Relaxed structures: I4/mcm Ta2Si(101) on Pm-3n W(100)

4 cells of Ta2Si(101) on 4 of W(100), with [1-1-1] along [010]; the film is strained by +3.5% and +0.2% in the plane and −1.0% along its normal. The learned potential PET-MAD placed the film on the substrate, for up to three pairs of terminations. DFT then relaxed up to 6 Å on each side of the interface, with the rest of the substrate held and the rest of the film rigid, and the same atoms of each slab alone.

The interface (24 Si, 48 Ta and 80 W atoms), relaxed in r2SCAN+rVV10:
152
Lattice="5.037 0 0 0 20.1482 0 0 0 36" pbc="T T F"
W 5.032 2.516 6.562
W 5.032 7.553 6.562
W 5.032 12.59 6.562
W 5.032 17.627 6.562
W 0.002 0 7.525
W 0.002 5.037 7.525
W 0.002 10.074 7.525
W 0.002 15.111 7.525
W 2.521 1.248 7.765
W 2.522 3.786 7.766
W 2.521 6.285 7.765
W 2.522 8.823 7.766
W 2.521 11.322 7.765
W 2.522 13.86 7.766
W 2.521 16.359 7.765
W 2.522 18.897 7.766
W 0 2.517 8.941
W 0 7.554 8.941
W 0 12.591 8.941
W 0 17.628 8.941
W 1.252 0 10.191
W 2.519 2.519 10.213
W 1.252 5.037 10.191
W 3.79 5.035 10.191
W 2.519 7.556 10.213
W 1.252 10.074 10.191
W 3.79 10.072 10.191
W 2.519 12.593 10.213
W 1.252 15.111 10.191
W 3.79 15.109 10.191
W 2.519 17.631 10.213
W 3.79 20.146 10.191
W 0.001 2.517 11.478
W 0.001 7.554 11.478
W 0.001 12.591 11.478
W 0.001 17.628 11.478
W 0 0 12.718
W 2.519 1.259 12.718
W 2.519 3.778 12.718
W 0 5.037 12.718
W 2.519 6.296 12.718
W 2.519 8.815 12.718
W 0 10.074 12.718
W 2.519 11.333 12.718
W 2.519 13.852 12.718
W 0 15.111 12.718
W 2.519 16.37 12.718
W 2.519 18.889 12.718
W 0.074 2.519 14.029
W 0.005 7.562 14.042
W 4.97 12.588 14.026
W 5.019 17.628 14.041
W 1.327 0.005 15.229
W 3.852 0.009 15.198
W 2.647 2.522 15.152
W 3.912 5.028 15.235
W 2.529 7.535 15.188
W 1.149 10.066 15.245
W 2.404 12.576 15.23
W 1.145 15.101 15.196
W 3.677 15.105 15.221
W 2.473 17.643 15.18
W 1.364 5.046 15.25
W 3.7 10.059 15.257
W 0.05 7.524 16.649
W 4.842 12.539 16.584
W 0.25 2.571 16.661
W 4.914 17.662 16.654
W 2.873 1.233 17.498
W 2.799 3.81 17.496
W 2.368 8.852 17.517
W 2.2 16.363 17.511
W 2.766 6.341 17.601
W 2.256 11.375 17.636
W 2.264 13.876 17.637
W 2.564 18.904 17.635
W 0.257 0.047 17.789
W 4.711 15.114 17.766
W 0.35 4.845 18.101
W 4.78 9.899 18.096
Ta 4.685 12.399 19.294
Si 4.182 2.818 19.423
Ta 0.708 7.263 19.406
Si 0.888 18.003 19.45
Ta 1.637 2.323 19.513
Ta 3.483 17.143 19.608
Si 3.249 7.92 19.704
Si 2.112 12.877 19.86
Ta 3.033 5.182 20.078
Ta 2.041 10.187 20.088
Ta 0.924 15.299 20.112
Ta 4.303 0.163 20.215
Ta 0.587 4.512 21.286
Ta 4.592 9.585 21.309
Ta 3.439 14.649 21.321
Ta 1.927 19.664 21.34
Si 3.374 11.923 21.647
Si 4.449 6.889 21.656
Si 2.079 16.997 21.713
Si 0.643 1.85 21.759
Ta 3.193 2.616 21.983
Ta 1.94 7.615 22.018
Ta 4.632 17.716 21.998
Ta 0.82 12.624 22.072
Ta 3.215 5.177 23.246
Ta 4.495 0.147 23.286
Ta 2.038 10.224 23.256
Ta 0.799 15.268 23.26
Si 1.977 0.875 23.597
Si 0.701 5.889 23.582
Si 4.544 10.917 23.604
Si 3.304 15.979 23.596
Ta 4.523 8.251 23.92
Ta 3.297 13.269 23.907
Ta 0.713 3.234 23.956
Ta 2.014 18.334 23.951
Ta 3.306 2.55 25.178
Ta 2.046 7.587 25.178
Ta 0.787 12.624 25.178
Ta 4.565 17.661 25.178
Si 2.001 4.9 25.54
Si 0.741 9.937 25.54
Si 4.519 14.974 25.54
Si 3.26 20.011 25.54
Ta 0.73 0.593 25.899
Ta 4.508 5.63 25.899
Ta 3.248 10.667 25.899
Ta 1.989 15.704 25.899
Ta 0.749 3.181 27.108
Ta 4.527 8.218 27.108
Ta 3.268 13.255 27.108
Ta 2.009 18.292 27.108
Si 3.284 3.876 27.424
Si 2.025 8.913 27.424
Si 0.765 13.95 27.424
Si 4.543 18.987 27.424
Ta 3.193 1.194 27.817
Ta 1.934 6.231 27.817
Ta 0.674 11.268 27.817
Ta 4.452 16.305 27.817
Ta 0.729 0.574 28.921
Ta 4.506 5.611 28.921
Ta 3.247 10.648 28.921
Ta 1.988 15.685 28.921
Si 4.423 2.908 29.538
Ta 1.831 3.721 29.488
Si 3.164 7.945 29.538
Ta 0.572 8.758 29.488
Si 1.905 12.982 29.538
Ta 4.349 13.795 29.488
Si 0.645 18.019 29.538
Ta 3.09 18.832 29.488

The strained slab of I4/mcm Ta2Si(101) alone (24 Si and 48 Ta atoms), relaxed in r2SCAN+rVV10:
72
Lattice="5.037 0 0 0 20.1482 0 0 0 23.04" pbc="T T F"
Si 4.502 2.865 6.542
Si 3.243 7.902 6.542
Si 1.984 12.94 6.542
Si 0.724 17.977 6.542
Ta 2.056 2.083 6.587
Ta 0.796 7.12 6.587
Ta 4.574 12.157 6.587
Ta 3.315 17.193 6.587
Ta 4.436 0.172 7.119
Ta 3.177 5.208 7.119
Ta 1.917 10.246 7.119
Ta 0.658 15.283 7.119
Ta 0.728 4.555 8.239
Ta 4.506 9.592 8.239
Ta 3.247 14.63 8.239
Ta 1.988 19.666 8.239
Si 0.636 1.866 8.642
Si 4.414 6.902 8.642
Si 3.154 11.94 8.643
Si 1.895 16.977 8.642
Ta 3.165 2.549 8.972
Ta 1.906 7.586 8.972
Ta 0.647 12.623 8.972
Ta 4.424 17.66 8.972
Ta 4.457 0.129 10.192
Ta 3.198 5.166 10.192
Ta 1.939 10.203 10.192
Ta 0.68 15.24 10.193
Si 1.924 0.839 10.545
Si 0.665 5.876 10.545
Si 4.442 10.913 10.545
Si 3.183 15.951 10.545
Ta 0.667 3.196 10.889
Ta 4.445 8.233 10.889
Ta 3.185 13.27 10.889
Ta 1.926 18.307 10.889
Ta 3.227 2.545 12.125
Ta 1.968 7.582 12.125
Ta 0.709 12.619 12.125
Ta 4.486 17.657 12.125
Si 1.922 4.895 12.487
Si 0.663 9.932 12.487
Si 4.441 14.969 12.487
Si 3.181 20.006 12.487
Ta 0.651 0.588 12.846
Ta 4.429 5.625 12.846
Ta 3.17 10.662 12.846
Ta 1.911 15.699 12.846
Ta 0.671 3.176 14.055
Ta 4.449 8.213 14.055
Ta 3.189 13.25 14.055
Ta 1.93 18.287 14.055
Si 3.205 3.871 14.371
Si 1.946 8.908 14.371
Si 0.687 13.945 14.371
Si 4.465 18.982 14.371
Ta 3.114 1.189 14.764
Ta 1.855 6.226 14.764
Ta 0.596 11.263 14.764
Ta 4.374 16.3 14.764
Ta 0.65 0.569 15.868
Ta 4.428 5.606 15.868
Ta 3.168 10.643 15.868
Ta 1.909 15.681 15.868
Ta 1.752 3.716 16.435
Ta 0.493 8.753 16.435
Ta 4.271 13.79 16.435
Ta 3.012 18.827 16.435
Si 4.345 2.903 16.485
Si 3.086 7.94 16.485
Si 1.826 12.977 16.485
Si 0.567 18.014 16.485

The interface (24 Si, 48 Ta and 80 W atoms), relaxed in r2SCAN+rVV10:
152
Lattice="5.037 0 0 0 20.1482 0 0 0 35.84" pbc="T T F"
W 2.52 2.518 6.744
W 2.52 7.555 6.744
W 2.52 12.592 6.744
W 2.52 17.63 6.744
W 3.787 0.003 6.864
W 1.271 5.031 6.867
W 3.787 5.04 6.864
W 1.271 10.068 6.867
W 3.787 10.077 6.864
W 1.271 15.105 6.867
W 3.787 15.114 6.864
W 1.271 20.142 6.867
W 0 2.517 7.728
W 0 7.554 7.728
W 0 12.591 7.728
W 0 17.628 7.728
W 0.002 0 9.201
W 2.518 1.267 9.196
W 2.521 3.767 9.195
W 0.002 5.037 9.201
W 2.518 6.304 9.196
W 2.521 8.803 9.195
W 0.002 10.074 9.201
W 2.518 11.341 9.196
W 2.521 13.841 9.195
W 0.002 15.111 9.201
W 2.518 16.378 9.196
W 2.521 18.878 9.195
W 0.001 2.518 10.368
W 0.001 7.555 10.368
W 0.001 12.592 10.368
W 0.001 17.63 10.368
W 1.259 0 11.671
W 3.778 0 11.671
W 2.519 2.518 11.671
W 1.259 5.037 11.671
W 3.778 5.037 11.671
W 2.519 7.556 11.671
W 1.259 10.074 11.671
W 3.778 10.074 11.671
W 2.519 12.593 11.671
W 1.259 15.111 11.671
W 3.778 15.111 11.671
W 2.519 17.63 11.671
W 0.015 2.522 12.915
W 4.992 7.55 12.925
W 5.016 12.585 12.872
W 0.032 17.636 12.915
W 0.024 15.124 14.142
W 2.57 1.276 14.18
W 2.517 3.777 14.213
W 4.996 5.034 14.191
W 2.445 6.303 14.208
W 2.409 8.813 14.21
W 4.949 10.064 14.184
W 2.441 11.338 14.201
W 2.511 13.842 14.196
W 2.571 16.381 14.181
W 2.587 18.889 14.169
W 0.026 20.144 14.157
W 4.98 12.608 15.361
W 0.035 2.517 15.46
W 4.835 7.552 15.483
W 0.128 17.651 15.478
W 1.381 20.129 16.443
W 1.334 4.947 16.64
W 3.477 10.067 16.639
W 1.336 15.17 16.573
W 3.862 15.175 16.568
W 3.817 5.022 16.734
W 0.945 10.109 16.721
W 2.635 2.446 16.831
W 2.165 7.549 16.8
W 2.417 12.644 16.813
W 2.781 17.687 16.803
W 3.939 20.138 16.806
W 4.889 12.81 17.792
W 0.19 2.688 18.009
W 4.467 7.803 18.052
W 0.6 17.746 18.095
Ta 1.337 0.298 19.029
Si 2.745 6.127 19.024
Ta 2.596 15.398 19.038
Si 0.053 15.474 18.994
Ta 0.242 5.4 19.121
Si 1.659 11.203 19.096
Si 3.788 1.053 19.236
Ta 4.229 10.431 19.174
Ta 2.681 3.48 19.501
Ta 1.671 8.511 19.536
Ta 3.662 18.502 19.606
Ta 0.294 13.211 20.247
Ta 0.176 2.706 20.872
Ta 4.13 7.743 20.893
Ta 1.309 17.782 20.873
Ta 2.83 12.791 20.953
Si 0.043 0.02 21.242
Si 3.989 5.075 21.267
Si 2.828 10.085 21.301
Si 1.488 15.184 21.342
Ta 3.994 15.87 21.547
Ta 2.597 0.793 21.591
Ta 1.523 5.818 21.556
Ta 0.334 10.748 21.685
Ta 2.729 3.377 22.829
Ta 3.922 18.452 22.829
Ta 1.504 8.374 22.86
Ta 0.267 13.455 22.938
Si 0.223 4.091 23.173
Si 4.013 9.086 23.211
Si 2.773 14.167 23.215
Si 1.412 19.191 23.174
Ta 0.191 1.407 23.508
Ta 4.015 6.425 23.533
Ta 2.765 11.45 23.548
Ta 1.459 16.52 23.557
Ta 2.781 0.728 24.783
Ta 1.522 5.765 24.783
Ta 0.263 10.802 24.783
Ta 4.04 15.839 24.783
Si 1.476 3.077 25.146
Si 0.217 8.114 25.146
Si 3.994 13.151 25.146
Si 2.735 18.188 25.146
Ta 3.983 3.807 25.504
Ta 2.724 8.844 25.504
Ta 1.464 13.881 25.504
Ta 0.205 18.918 25.504
Ta 0.225 1.358 26.714
Ta 4.002 6.395 26.714
Ta 2.743 11.432 26.714
Ta 1.484 16.469 26.714
Si 2.759 2.053 27.029
Si 1.5 7.09 27.029
Si 0.241 12.127 27.029
Si 4.019 17.165 27.029
Ta 1.409 4.408 27.422
Ta 0.15 9.445 27.422
Ta 3.928 14.482 27.422
Ta 2.668 19.519 27.422
Ta 3.982 3.789 28.527
Ta 2.722 8.826 28.527
Ta 1.463 13.863 28.527
Ta 0.204 18.9 28.527
Si 3.899 1.085 29.143
Ta 1.306 1.898 29.093
Si 2.639 6.122 29.143
Ta 0.047 6.935 29.093
Si 1.38 11.159 29.143
Ta 3.825 11.972 29.093
Si 0.121 16.197 29.143
Ta 2.566 17.009 29.093
